Relaxed crystal structures

Ti3Ru2O10 (P42/mnm), relaxed in r2SCAN+U:
{"group": "P4_2/mnm", "cell": {"a": 4.603, "c": 14.911}, "sites": [["Ti", "2a", 0, 0, 0], ["Ru", "4e", 0, 0, 0.2013], ["Ti", "4e", 0, 0, 0.4011], ["O", "4f", 0.3056, 0.3056, 0], ["O", "8j", 0.2985, 0.2985, 0.1979], ["O", "8j", 0.3016, 0.3016, 0.4017]]}

Ti3Tc2O10 (I41md), relaxed in r2SCAN+U:
{"group": "I4_1md", "cell": {"a": 6.54, "c": 30.063}, "sites": [["Tc", "4a", 0, 0, 0], ["Ti", "4a", 0, 0, 0.1007], ["Ti", "4a", 0, 0, 0.1998], ["Tc", "4a", 0, 0, 0.3005], ["Tc", "4a", 0, 0, 0.4006], ["Tc", "4a", 0, 0, 0.5011], ["Ti", "4a", 0, 0, 0.6015], ["Ti", "4a", 0, 0, 0.7003], ["Ti", "4a", 0, 0, 0.8007], ["Ti", "4a", 0, 0, 0.8997], ["O", "8b", 0, 0.3076, 0.0007], ["O", "8b", 0, 0.3056, 0.1006], ["O", "8b", 0, 0.3031, 0.1991], ["O", "8b", 0, 0.3053, 0.3014], ["O", "8b", 0, 0.3072, 0.4002], ["O", "8b", 0, 0.3052, 0.4994], ["O", "8b", 0, 0.2999, 0.6006], ["O", "8b", 0, 0.3003, 0.7006], ["O", "8b", 0, 0.3033, 0.8019], ["O", "8b", 0, 0.3054, 0.9008]]}

CrTi2O6 (I41md), relaxed in r2SCAN+U:
{"group": "I4_1md", "cell": {"a": 6.437, "c": 17.668}, "sites": [["Cr", "4a", 0, 0, 0], ["Cr", "4a", 0, 0, 0.165], ["Ti", "4a", 0, 0, 0.3296], ["Ti", "4a", 0, 0, 0.4975], ["Ti", "4a", 0, 0, 0.6661], ["Ti", "4a", 0, 0, 0.8331], ["O", "8b", 0, 0.3015, -0.0007], ["O", "8b", 0, 0.3008, 0.1679], ["O", "8b", 0, 0.3108, 0.3316], ["O", "8b", 0, 0.3045, 0.4982], ["O", "8b", 0, 0.3048, 0.6647], ["O", "8b", 0, 0.3032, 0.8326]]}

Ti2TcO6 (P21/c), relaxed in r2SCAN:
{"group": "P2_1/c", "cell": {"a": 7.648, "b": 4.564, "c": 5.554, "beta": 102.56}, "sites": [["Tc", "2a", 0, 0, 0], ["Ti", "4e", 0.338, -0.0025, 0.7736], ["O", "4e", 0.1135, 0.2893, 0.2585], ["O", "4e", 0.2281, 0.7729, 0.0378], ["O", "4e", 0.4454, 0.269, 0.6001]]}

Ti2VO6 (Cc), relaxed in r2SCAN+U:
{"group": "Cc", "cell": {"a": 9.136, "b": 9.129, "c": 10.012, "beta": 117.11}, "sites": [["Ti", "4a", 0, 0.1121, 0], ["Ti", "4a", 0.0251, 0.373, 0.5112], ["Ti", "4a", 0.1853, 0.1143, 0.3433], ["Ti", "4a", 0.3617, 0.1273, 0.6775], ["V", "4a", 0.1763, 0.3619, 0.8391], ["V", "4a", 0.3355, 0.3632, 0.166], ["O", "4a", 0.0052, 0.025, 0.1715], ["O", "4a", 0.0062, 0.4722, 0.6703], ["O", "4a", 0.0364, 0.2248, 0.8367], ["O", "4a", 0.0369, 0.2761, 0.3378], ["O", "4a", 0.1725, 0.0249, 0.5047], ["O", "4a", 0.1747, 0.4721, 0.0034], ["O", "4a", 0.2024, 0.2756, 0.671], ["O", "4a", 0.2047, 0.2259, 0.1708], ["O", "4a", 0.3352, 0.476, 0.3347], ["O", "4a", 0.3406, 0.0272, 0.8377], ["O", "4a", 0.3669, 0.2795, 0.0035], ["O", "4a", 0.3683, 0.2227, 0.5035]]}
